Relaxed point defects in AuO2Ca2Cl (R-3m)

Each is one defect in a periodic cell, named by the atoms that it adds and removes. Nearby atoms may have rearranged, and its site needn't be the most stable one. Unless it was free, the lattice is the bulk crystal's, which may come from another functional.

Ca in place of one O atom (Au8Ca17Cl8O15, charge +3, atomic moments summing to 0.6 μB), loosely relaxed in r2SCAN:
48
Lattice="-9.3951 3.2546 0 -1.879 -9.7637 0 3.758 -2.1697 9.2598" pbc="T T T"
Au -5.655 -3.318 0.016
Au -7.47 -0.115 0.007
Au -3.927 -6.493 0.053
Au -9.246 -3.2 0.077
Au -1.802 -3.249 0.074
Au -1.867 -8.148 0.639
O -7.602 -6.453 2.006
O -5.639 -3.252 2.017
O -7.599 0.034 2.013
O -3.771 0.01 1.99
O -3.902 -6.453 2.062
O -1.829 -3.297 2.078
O -9.314 -3.158 2.095
Ca -5.67 1.117 2.513
Ca -3.753 -2.18 2.55
Ca -1.937 -5.483 2.654
Ca -5.724 -5.362 2.685
Ca -7.429 -2.136 2.668
Ca -3.972 -8.566 2.752
Ca -9.247 -5.263 2.84
Ca -0.023 -2.509 3.025
Cl -1.823 -1.059 4.54
Cl -0.047 -10.811 4.574
Cl -1.925 -7.675 4.595
Cl -5.735 -7.534 4.627
Cl -5.623 -1.095 4.556
Cl -0.018 -4.546 4.748
Cl -3.728 -4.327 4.663
Cl -7.487 -4.33 4.752
Ca -3.712 -0.023 6.365
Ca 1.881 -3.266 6.488
Ca -1.914 -9.784 6.732
Ca -7.495 -6.606 6.743
Ca -3.756 -6.53 6.67
Ca -5.594 -3.27 6.653
Ca 0.065 -6.533 6.818
Ca -1.868 -3.313 6.751
O -3.838 -8.714 7.243
O 0.044 -2.212 7.222
O -5.592 0.919 7.241
O -0.006 -8.736 7.316
O -1.864 -5.496 7.272
O -5.615 -5.433 7.338
O 1.976 -5.364 7.336
O -3.737 -2.127 7.268
Ca -5.414 0.008 9.109
Au 0.059 -2.19 9.235
Au -3.904 -8.674 9.252

Ca in place of one O atom (Au8Ca17Cl8O15, charge +1, atomic moments summing to 0.4 μB), loosely relaxed in r2SCAN:
48
Lattice="-9.3951 3.2546 0 -1.879 -9.7637 0 3.758 -2.1697 9.2598" pbc="T T T"
Au -5.617 -3.258 0.008
Au -3.912 -6.426 0.054
Au -1.859 -3.304 0.063
Au -9.245 -3.134 0.067
Au -7.467 -0.09 0.058
Au -1.862 -8.294 0.649
O -7.562 -6.471 2.006
O -5.593 -3.248 2.016
O -3.783 0.007 2.01
O -3.893 -6.459 2.085
O -1.831 -3.343 2.074
O -9.292 -3.185 2.106
O -7.544 -0.023 2.069
Ca -1.906 -5.532 2.604
Ca -3.716 -2.184 2.555
Ca -5.663 1.121 2.555
Ca -3.87 -8.629 2.671
Ca -9.324 -5.351 2.736
Ca -5.702 -5.375 2.661
Ca -7.43 -2.181 2.661
Ca -0.006 -2.387 2.915
Cl -0.013 -10.819 4.635
Cl -1.911 -7.646 4.643
Cl -5.693 -7.544 4.63
Cl -5.61 -1.13 4.562
Cl -1.844 -1.104 4.613
Cl -0.034 -4.473 4.716
Cl -7.508 -4.343 4.718
Cl -3.729 -4.313 4.674
Ca 1.854 -3.265 6.449
Ca -3.726 -0.008 6.381
Ca -3.761 -6.502 6.689
Ca -5.614 -3.26 6.673
Ca -1.888 -3.264 6.75
Ca -1.904 -9.757 6.755
Ca 0.03 -6.523 6.768
Ca -7.498 -6.617 6.907
O -3.838 -8.692 7.234
O 0.036 -2.194 7.237
O -5.625 0.866 7.172
O -0.019 -8.689 7.295
O -5.606 -5.395 7.303
O -1.87 -5.44 7.257
O 1.931 -5.366 7.316
O -3.765 -2.099 7.308
Ca -5.534 -0.015 9.109
Au -3.862 -8.672 9.25
Au 0.031 -2.188 9.253

Ca in place of one O atom (Au8Ca17Cl8O15, charge -1, atomic moments summing to 0.3 μB), relaxed in r2SCAN:
48
Lattice="-9.3951 3.2546 0 -1.879 -9.7637 0 3.758 -2.1697 9.2598" pbc="T T T"
Au -3.603 -7.604 0.128
Au -7.405 -6.517 0.116
Au -9.326 -3.144 0.053
Au -3.981 0.003 0.071
Au -7.529 0.058 0.062
Au -10.22 -5.878 0.365
O -1.89 -3.33 2.003
O -5.554 -3.209 1.977
O -9.306 -3.212 2.082
O -7.535 0.039 2.079
O -3.879 0.014 2.103
O -7.426 -6.448 2.156
O -3.808 -6.464 2.378
Ca -7.428 -2.146 2.537
Ca -1.91 -5.524 2.582
Ca -3.721 -2.157 2.644
Ca -5.57 -5.346 2.702
Ca -0.038 -2.254 2.654
Ca -5.679 1.166 2.683
Ca -3.913 -8.57 2.804
Ca -9.187 -5.291 2.888
Cl -0.142 -4.399 4.544
Cl 1.73 -1.044 4.517
Cl -1.889 -7.632 4.635
Cl -7.369 -4.156 4.638
Cl -5.587 -1.133 4.556
Cl -3.731 -4.229 4.729
Cl -1.853 -1.081 4.674
Cl -5.725 -7.581 4.818
Ca 1.777 -3.32 6.1
Ca 0.009 -6.482 6.62
Ca -3.757 -6.515 6.727
Ca -5.62 -3.193 6.714
Ca -1.888 -3.208 6.717
O 0.104 -8.554 6.95
Ca -7.538 -6.562 6.936
Ca -3.796 0.12 6.867
Ca -1.699 -9.755 6.971
O -5.898 0.876 7.027
O -1.888 -5.387 7.222
O -3.659 -8.688 7.339
O -5.597 -5.334 7.29
O 1.88 -5.296 7.251
O 0.101 -2.321 7.3
O -3.749 -2.088 7.311
Ca 2.505 -2.755 8.912
Au -1.837 -5.364 9.231
Au 1.854 -5.535 9.255

Ca in place of one Cl atom (Au8Ca17Cl7O16, charge +1), loosely relaxed in r2SCAN:
48
Lattice="-9.3951 3.2546 0 -1.879 -9.7637 0 3.758 -2.1697 9.2598" pbc="T T T"
Au -7.655 -0.264 0.03
Au -3.72 0.051 0.177
Ca -5.861 1.273 1.847
O -1.815 -9.769 1.912
O -3.722 -6.362 1.952
O -7.488 -6.305 1.979
O -5.669 -3.298 1.998
O -9.438 -3.237 2.002
O -1.888 -3.168 2.006
O -7.648 -0.083 2.031
Ca -3.623 -8.521 2.328
O -3.849 0.192 2.281
Ca -3.815 -2.179 2.481
Ca -1.857 -5.336 2.605
Ca -7.548 -2.242 2.627
Ca -9.388 -5.363 2.654
Ca -0.034 -2.141 2.668
Ca -5.598 -5.436 2.776
Cl -1.858 -7.604 4.546
Ca -4.11 0.785 4.501
Cl -3.698 -4.232 4.605
Cl -5.783 -1.288 4.621
Cl -7.48 2.103 4.59
Cl -7.564 -4.327 4.663
Cl -0.014 -4.298 4.679
Cl -1.945 -1.04 4.674
Ca -3.78 -6.486 6.466
Ca -1.814 -9.767 6.606
Ca -7.449 -6.504 6.648
Ca -0.001 -6.512 6.648
Ca -5.657 -3.29 6.636
Ca -1.829 -3.306 6.704
Ca 1.905 -3.258 6.685
O -5.478 1.008 7.1
O 0.036 -8.694 7.194
O -3.627 -8.599 7.198
O -1.901 -5.469 7.224
O -5.599 -5.429 7.237
O 1.88 -5.415 7.247
O -3.747 -2.316 7.283
O 0.038 -2.157 7.426
Ca -3.546 -0.097 7.545
Au -7.498 -8.67 9.162
Au 0.014 -8.612 9.202
Au -3.563 -8.37 9.222
Au -1.925 -5.491 9.241
Au -5.619 -5.416 9.247
Au 1.89 -5.371 9.253

Ca in place of one Cl atom (Au8Ca17Cl7O16, charge +3), loosely relaxed in r2SCAN:
48
Lattice="-9.3951 3.2546 0 -1.879 -9.7637 0 3.758 -2.1697 9.2598" pbc="T T T"
Au -9.499 -3.321 0.022
Au -5.584 -3.153 0.042
Au -7.534 -0.366 0.101
Au -3.679 0.152 0.293
O -7.491 -6.457 1.718
Ca -3.417 -8.342 1.813
O -3.78 -6.17 1.85
O -1.724 -9.788 1.96
O -9.5 -3.272 2.037
O -1.877 -3.144 1.953
O -5.626 -3.022 2.048
O -7.537 -0.111 2.086
Ca -5.736 1.122 2.299
Ca -5.679 -5.211 2.385
O -3.511 0.389 2.397
Ca -9.321 -5.426 2.61
Ca -1.89 -5.268 2.622
Ca 0.031 -2.17 2.568
Ca -3.698 -2.047 2.573
Ca -7.61 -2.227 2.7
Cl -2.41 -7.703 4.457
Ca -4.916 -8.913 4.645
Cl -9.247 -7.598 4.581
Cl -7.497 -4.453 4.578
Cl -3.837 -4.452 4.62
Cl 0.028 -4.357 4.671
Cl -1.684 -1.414 4.703
Cl -5.275 -0.834 4.769
Ca 0.075 -6.437 6.593
Ca -5.683 -3.41 6.565
Ca -2.022 -9.787 6.719
Ca 1.818 -3.212 6.68
Ca -7.704 -6.471 6.805
Ca -1.804 -3.337 6.756
O -4.161 -8.764 6.893
Ca -3.738 -6.429 6.908
O -0.213 -8.584 7.107
O 1.971 -5.386 7.182
O -5.691 1.108 7.222
O -5.738 -5.535 7.252
O -1.789 -5.477 7.297
O -3.784 -2.595 7.353
Ca -4.049 -0.406 7.385
O -0.013 -2.134 7.562
Au -3.917 -8.673 8.98
Au -0.149 -8.395 9.102
Au -7.447 -8.66 9.223
Au 1.927 -5.359 9.199

Ca in place of one Cl atom (Au8Ca17Cl7O16, charge +2, atomic moments summing to 0.2 μB), loosely relaxed in r2SCAN:
48
Lattice="-9.3951 3.2546 0 -1.879 -9.7637 0 3.758 -2.1697 9.2598" pbc="T T T"
Au -9.488 -3.276 0.031
Au -5.614 -3.237 0.042
Au -7.503 -0.307 0.135
Au -3.709 0.095 0.261
O -7.508 -6.412 1.718
Ca -3.48 -8.373 1.833
O -3.752 -6.186 1.828
O -1.745 -9.772 1.95
O -9.47 -3.244 2.047
O -1.857 -3.152 1.966
O -5.622 -3.141 2.054
O -7.479 -0.062 2.121
O -3.537 0.273 2.349
Ca -5.675 1.206 2.412
Ca -9.34 -5.402 2.606
Ca -5.661 -5.339 2.555
Ca -1.88 -5.282 2.622
Ca 0.042 -2.156 2.58
Ca -3.716 -2.101 2.583
Ca -7.561 -2.215 2.668
Cl -2.333 -7.716 4.449
Ca -4.969 -8.848 4.629
Cl -9.404 -7.587 4.599
Cl -3.774 -4.359 4.641
Cl -7.549 -4.338 4.59
Cl 0.025 -4.365 4.671
Cl -1.72 -1.395 4.711
Cl -5.311 -0.889 4.783
Ca -7.597 -6.51 6.598
Ca 0.047 -6.466 6.611
Ca -5.691 -3.36 6.59
Ca -1.987 -9.787 6.699
Ca 1.807 -3.21 6.672
Ca -3.807 -6.427 6.788
Ca -1.831 -3.358 6.756
O -4.111 -8.753 6.897
O -0.12 -8.643 7.085
O 1.928 -5.381 7.199
O -5.698 1.099 7.213
O -5.747 -5.474 7.273
O -1.843 -5.515 7.288
O -3.785 -2.551 7.388
Ca -4.007 -0.359 7.384
O -0.038 -2.149 7.523
Au -3.897 -8.636 8.981
Au -0.087 -8.427 9.079
Au -7.473 -8.65 9.213
Au 1.917 -5.361 9.214

Au in place of one O atom (Au9Ca16Cl8O15, charge +1), loosely relaxed in r2SCAN:
48
Lattice="-9.3951 3.2546 0 -1.879 -9.7637 0 3.758 -2.1697 9.2598" pbc="T T T"
Au -3.819 -6.536 0.022
Au -5.672 -3.259 0.02
Au -3.864 0.041 0.052
Au -1.801 -9.807 0.396
Ca -8.887 -4.94 1.931
O -2.219 -3.49 1.924
O -3.789 -6.615 2.037
O -7.312 -6.475 1.969
O -5.707 -3.288 2.043
Ca -0.096 -2.91 1.993
O -9.324 -2.721 1.968
O -7.326 -0.083 1.967
O -3.875 0.021 2.065
Ca -3.842 -2.155 2.608
Ca -3.911 -8.712 2.661
Ca -1.987 -5.537 2.735
Ca -5.53 -5.411 2.713
Ca -5.677 1.192 2.689
Au -1.294 -10.108 2.882
Ca -7.372 -2.084 2.862
Cl -1.945 -7.605 4.643
Cl -7.608 -4.384 4.554
Cl -0.035 -4.243 4.614
Cl -1.943 -1.104 4.6
Cl -5.679 -7.584 4.74
Cl -3.785 -4.329 4.674
Cl -5.624 -0.98 4.762
Cl 1.965 -1.15 4.851
Ca -1.901 -9.779 6.627
Ca -0.075 -6.531 6.572
Ca -1.884 -3.254 6.627
Ca -5.667 -3.203 6.581
Ca -3.786 -6.48 6.725
Ca -3.802 0.029 6.798
Ca -7.552 -6.505 6.865
Ca 1.851 -3.237 6.894
O -3.757 -8.682 7.224
O 1.8 -5.463 7.181
O -5.673 -5.34 7.236
O -3.765 -2.174 7.216
O -0.062 -8.662 7.271
O -1.893 -5.412 7.261
O -0.057 -2.149 7.302
O -5.669 1.102 7.599
Au -3.598 -8.725 9.216
Au 1.613 -5.612 9.17
Au -5.634 -5.035 9.212
Au -3.601 -2.234 9.21

Au in place of one O atom (Au9Ca16Cl8O15, charge -1), loosely relaxed in r2SCAN:
48
Lattice="-9.3951 3.2546 0 -1.879 -9.7637 0 3.758 -2.1697 9.2598" pbc="T T T"
Au -7.463 -6.469 0.035
Au -1.862 -3.554 0.05
Au -7.49 0.035 0.032
Au -3.963 0.115 0.016
Au -9.279 -3.156 0.062
Au -10.431 -5.813 0.275
Au -1.299 -0.833 0.569
O -3.769 -6.581 2.02
O -5.522 -3.226 2.003
O -7.375 -6.431 2.077
O -1.883 -3.555 2.101
O -9.19 -3.147 2.113
O -7.521 0.035 2.054
O -3.981 0.12 2.063
Ca -3.614 -2.108 2.379
Ca -3.914 -8.699 2.576
Ca -1.828 -5.638 2.622
Ca -5.518 -5.37 2.643
Ca -0.072 -2.375 2.635
Ca -9.161 -5.286 2.684
Ca -7.34 -2.099 2.658
Ca -5.738 1.204 2.725
Cl -0.162 -10.761 4.519
Cl -1.875 -7.689 4.578
Cl -1.878 -1.079 4.55
Cl -5.599 -7.547 4.668
Cl -3.709 -4.354 4.666
Cl 0.038 -4.374 4.704
Cl -7.426 -4.318 4.698
Cl -5.597 -1.092 4.668
Ca -1.913 -9.765 6.695
Ca -3.769 -6.497 6.705
Ca 0.014 -6.529 6.701
Ca -1.903 -3.255 6.661
Ca -5.597 -3.227 6.704
Ca -7.491 -6.514 6.815
Ca 1.858 -3.272 6.77
Ca -3.841 0.073 6.799
O -5.727 1.11 7.097
O -0.033 -8.691 7.236
O -1.867 -5.431 7.235
O -0.068 -2.15 7.248
O -3.757 -8.663 7.254
O 1.887 -5.496 7.29
O -5.588 -5.366 7.283
O -3.728 -2.131 7.272
Au -1.827 -5.418 9.249
Au -0.036 -8.722 9.258

Au in place of one O atom (Au9Ca16Cl8O15, charge -3), loosely relaxed in r2SCAN:
48
Lattice="-9.3951 3.2546 0 -1.879 -9.7637 0 3.758 -2.1697 9.2598" pbc="T T T"
Au -5.675 -3.361 0.036
Au -7.607 -0.079 0.02
Au -3.81 -0.069 0.003
Au -7.236 -6.751 0.11
Au -3.803 -6.516 0.065
Au -0.062 -0.072 0.666
O -1.976 -3.259 2.007
O -7.588 -0.094 2.043
O -3.84 -0.083 2.026
O -3.83 -6.576 2.109
O -5.701 -3.435 2.054
O -7.365 -6.634 2.16
O -9.436 -3.362 2.489
Ca -3.834 -2.246 2.548
Ca -3.873 -8.744 2.581
Ca -1.88 -5.493 2.587
Ca -7.601 -2.297 2.586
Ca -0.09 -2.294 2.567
Ca -5.688 0.977 2.637
Ca -9.299 -5.471 2.678
Ca -5.609 -5.514 2.937
Cl -3.585 -4.255 4.559
Cl -5.714 -1.197 4.588
Cl -1.819 -1.127 4.55
Cl 1.802 -1.127 4.552
Cl -5.634 -7.922 4.667
Cl -1.991 -7.727 4.67
Cl -7.619 -4.372 4.699
Cl -0.056 -4.292 4.675
O -5.504 -5.45 6.54
Ca -5.699 -3.3 6.645
Ca -1.801 -9.853 6.653
Ca -3.759 -6.636 6.734
Ca -0.025 -6.516 6.674
Ca -1.963 -3.265 6.698
Ca 1.845 -3.231 6.668
Ca -7.413 -6.478 6.91
O 1.777 -5.359 7.191
O -0.076 -2.223 7.243
Ca -3.851 0.134 7.168
O -3.599 -8.878 7.32
O -0.025 -8.667 7.287
O -1.907 -5.436 7.273
O -3.823 -2.149 7.261
O -5.8 1.106 7.273
Au -5.507 -7.016 9.15
Au 1.754 -5.283 9.232
Au -6.375 -4.506 9.187

Au in place of one O atom (Au9Ca16Cl8O15, charge -2, atomic moments summing to 0.6 μB), loosely relaxed in r2SCAN:
48
Lattice="-9.3951 3.2546 0 -1.879 -9.7637 0 3.758 -2.1697 9.2598" pbc="T T T"
Au -1.789 -3.489 0.03
Au -7.466 0.02 0.025
Au -3.88 0.045 0.033
Au -7.488 -6.491 0.051
Au -1.501 -8.58 0.516
Au -1.129 -0.909 0.533
O -3.87 -6.568 2.028
O -5.501 -3.258 2
O -7.485 0.031 2.043
O -7.431 -6.456 2.069
O -1.826 -3.526 2.089
O -3.902 0.036 2.063
Ca -3.595 -2.18 2.446
Ca -1.801 -5.69 2.537
O -9.147 -3.167 2.504
Ca -3.862 -8.689 2.553
Ca -5.573 -5.384 2.683
Ca -9.201 -5.255 2.721
Ca -0.023 -2.407 2.696
Ca -7.34 -2.13 2.678
Ca -5.677 1.163 2.691
Cl -0.103 -10.786 4.54
Cl -5.589 -7.663 4.61
Cl -1.931 -7.725 4.615
Cl -3.618 -4.309 4.594
Cl -1.84 -1.088 4.559
Cl -7.386 -4.363 4.715
Cl -5.552 -1.098 4.659
Cl 0.089 -4.285 4.788
Ca -3.69 -6.543 6.644
Ca -1.911 -9.768 6.722
Ca -7.43 -6.489 6.718
Ca 0.089 -6.542 6.679
Ca -5.556 -3.313 6.663
Ca -1.866 -3.276 6.673
Ca 1.904 -3.246 6.773
Ca -3.853 0.057 6.797
O -5.465 -5.455 6.968
O -5.687 1.136 7.145
O -0.043 -8.701 7.196
O -1.794 -5.449 7.234
O -3.783 -8.7 7.293
O 1.95 -5.458 7.256
O -3.703 -2.155 7.271
O -0.038 -2.156 7.272
Au -6.49 -5 9.121
Au -0.101 -8.716 9.24
Au -1.768 -5.444 9.247

Au in place of one Ca atom (Au9Ca15Cl8O16, charge +1), loosely relaxed in r2SCAN:
48
Lattice="-9.3951 3.2546 0 -1.879 -9.7637 0 3.758 -2.1697 9.2598" pbc="T T T"
Au -3.637 -6.569 0.023
Au -9.415 -3.3 0.009
O -1.866 -9.772 1.999
O -7.529 -6.515 1.98
O -3.717 -6.537 2.009
O -9.413 -3.28 2.027
O -5.638 -3.279 1.979
O -1.874 -3.275 1.981
O -7.531 -0.019 1.983
O -3.761 0.009 1.953
Ca -3.729 -8.722 2.637
Ca -5.621 -5.44 2.565
Ca -1.86 -5.413 2.64
Ca -7.522 -2.19 2.56
Ca -3.755 -2.186 2.558
Ca 0 -2.18 2.61
Ca -5.672 1.059 2.604
Ca -9.405 -5.44 2.654
Cl -5.584 -7.618 4.604
Cl -7.515 -4.351 4.635
Cl -3.777 -4.363 4.631
Cl -5.687 -1.124 4.594
Cl -1.939 -1.138 4.556
Cl -7.459 2.13 4.583
Cl -1.866 -7.596 4.699
Cl 0.001 -4.307 4.679
Ca -7.438 -6.611 6.547
Ca -3.812 -0.127 6.519
Ca -3.744 -6.492 6.677
Ca 0.023 -6.498 6.671
Ca -5.693 -3.277 6.679
Ca -1.839 -3.153 6.675
Ca 1.834 -3.125 6.693
Au -1.868 -9.257 7.114
O -3.849 -8.83 7.246
O -5.641 -5.467 7.249
O -1.853 -5.379 7.215
O 1.845 -5.336 7.217
O -3.784 -2.237 7.219
O -5.593 1.028 7.229
O 0.109 -8.826 7.27
O -0.013 -1.754 7.278
Au -1.866 -5.41 9.229
Au 1.868 -5.401 9.232
Au -3.784 -2.205 9.235
Au -0.005 -2.023 9.239
Au -5.6 1.059 9.247
Au -3.856 -8.722 9.258

Au in place of one Ca atom (Au9Ca15Cl8O16, charge -1), relaxed in r2SCAN:
48
Lattice="-9.3951 3.2546 0 -1.879 -9.7637 0 3.758 -2.1697 9.2598" pbc="T T T"
Au -7.728 -6.461 0.093
Au -3.55 -6.465 0.078
Au -3.753 -0.084 0.052
O -1.875 -9.746 1.999
O -9.378 -3.251 1.965
O -5.633 -3.237 1.962
O -1.853 -3.212 1.978
O -7.536 0.015 1.986
O -7.556 -6.461 2.089
O -3.737 -6.482 2.069
O -3.771 0.058 2.076
Ca -7.512 -2.158 2.537
Ca -3.745 -2.134 2.543
Ca -3.747 -8.671 2.605
Ca -5.638 -5.395 2.553
Ca -1.844 -5.38 2.551
Ca 0.007 -2.132 2.621
Ca -5.667 1.11 2.585
Ca -9.434 -5.395 2.662
Cl -1.872 -7.433 4.492
Cl -5.617 -7.579 4.602
Cl -7.522 -4.314 4.611
Cl -3.793 -4.308 4.585
Cl 0.017 -4.323 4.578
Cl -5.66 -1.108 4.586
Cl -1.913 -1.089 4.569
Cl -7.482 2.142 4.603
Ca -7.507 -6.569 6.582
Ca -3.739 -6.501 6.599
Ca -0.038 -6.451 6.638
Ca -5.661 -3.279 6.646
Ca -1.869 -3.162 6.594
Ca 1.886 -3.218 6.64
Ca -3.755 -0.052 6.556
O -5.643 -5.463 7.188
O 1.877 -5.424 7.202
O -1.919 -5.342 7.186
O -3.804 -2.175 7.217
O -5.578 1.06 7.222
Au -1.872 -8.898 7.326
O -3.908 -8.668 7.322
O 0.166 -8.636 7.308
O 0.011 -2.432 7.345
Au -7.477 -8.683 9.24
Au -5.63 -5.451 9.208
Au -1.897 -5.379 9.202
Au 1.896 -5.411 9.22
Au -3.792 -2.16 9.231
